Relaxed crystal structures

YTi3N5 (P63/mmc), relaxed in r2SCAN:
{"group": "P6_3/mmc", "cell": {"a": 3.211, "c": 23.015}, "sites": [["Y", "2a", 0, 0, 0], ["Ti", "2b", 0, 0, 0.25], ["Ti", "4f", "1/3", "2/3", 0.6199], ["N", "2c", "1/3", "2/3", 0.25], ["N", "4e", 0, 0, 0.1554], ["N", "4f", "1/3", "2/3", 0.0622]]}

YTi3N5 (C2/m), relaxed in r2SCAN:
{"group": "C2/m", "cell": {"a": 9.93, "b": 3.028, "c": 13.916, "beta": 112.08}, "sites": [["Y", "4i", 0.4904, 0, 0.1942], ["Ti", "4i", 0.1613, 0, 0.0483], ["Ti", "4i", 0.3035, 0, 0.3325], ["Ti", "4i", 0.097, 0, 0.4401], ["N", "4i", 0.1676, 0, 0.2017], ["N", "4i", 0.8115, 0, 0.0872], ["N", "4i", 0.9319, 0, 0.3133], ["N", "4i", 0.7095, 0, 0.4002], ["N", "2b", 0, 0.5, 0], ["N", "2d", 0, 0.5, 0.5]]}

YTi3N5 (P-1), relaxed in r2SCAN:
{"group": "P-1", "cell": {"a": 5.533, "b": 5.603, "c": 8.437, "alpha": 66.22, "beta": 65.34, "gamma": 80.77}, "sites": [["Y", "2i", 0.5603, 0.1814, 0.7989], ["Ti", "2i", 0.6536, 0.202, 0.2988], ["Ti", "2i", 0.196, 0.4188, 0.124], ["Ti", "2i", 0.1495, 0.3191, 0.615], ["N", "2i", 0.4258, 0.7519, 0.9362], ["N", "2i", 0.4982, 0.8164, 0.4406], ["N", "2i", 0.8223, 0.5517, 0.1774], ["N", "2i", 0.8124, 0.5535, 0.6541], ["N", "2i", 0.0026, 0.0251, 0.2558]]}

YTi3N5 (Pbcm), relaxed in r2SCAN:
{"group": "Pbcm", "cell": {"a": 3.03, "b": 9.967, "c": 12.779}, "sites": [["Y", "4d", 0.249, 0.7724, 0.25], ["Ti", "4c", 0.303, 0.25, 0], ["Ti", "8e", 0.2319, 0.5165, 0.1115], ["N", "4d", 0.2449, 0.4444, 0.25], ["N", "8e", 0.2482, 0.6174, 0.5521], ["N", "8e", 0.2569, 0.3527, 0.6366]]}

YTi3N5 (Pbam), relaxed in r2SCAN:
{"group": "Pbam", "cell": {"a": 10.195, "b": 12.878, "c": 3.041}, "sites": [["Y", "4g", 0.2449, 0.3684, 0], ["Ti", "2a", 0, 0, 0], ["Ti", "2d", 0, 0.5, 0.5], ["Ti", "4g", -0.0494, 0.3075, 0], ["Ti", "4h", 0.2041, 0.116, 0.5], ["N", "4h", 0.3683, 0.4701, 0.5], ["N", "4g", 0.3704, 0.0532, 0], ["N", "4h", 0.0729, 0.3571, 0.5], ["N", "4g", 0.0938, 0.1483, 0], ["N", "4h", 0.3354, 0.2432, 0.5]]}

ScTi3N5 (Pbam), relaxed in r2SCAN:
{"group": "Pbam", "cell": {"a": 9.883, "b": 12.609, "c": 2.959}, "sites": [["Sc", "4g", 0.2495, 0.3715, 0], ["Ti", "2a", 0, 0, 0], ["Ti", "2d", 0, 0.5, 0.5], ["Ti", "4g", -0.032, 0.292, 0], ["Ti", "4h", 0.2168, 0.1175, 0.5], ["N", "4h", 0.3635, 0.4679, 0.5], ["N", "4g", 0.37, 0.0583, 0], ["N", "4h", 0.0883, 0.3563, 0.5], ["N", "4g", 0.0943, 0.151, 0], ["N", "4h", 0.3431, 0.2528, 0.5]]}

YTi3N5 (Pnna), relaxed in r2SCAN:
{"group": "Pnna", "cell": {"a": 9.966, "b": 12.779, "c": 3.029}, "sites": [["Y", "4d", 0.7723, 0.25, 0.25], ["Ti", "4c", 0.25, 0, 0.2997], ["Ti", "8e", 0.5164, 0.1115, 0.2345], ["N", "4d", 0.4443, 0.25, 0.25], ["N", "8e", 0.6174, 0.5521, 0.2513], ["N", "8e", 0.3528, 0.6366, 0.2442]]}
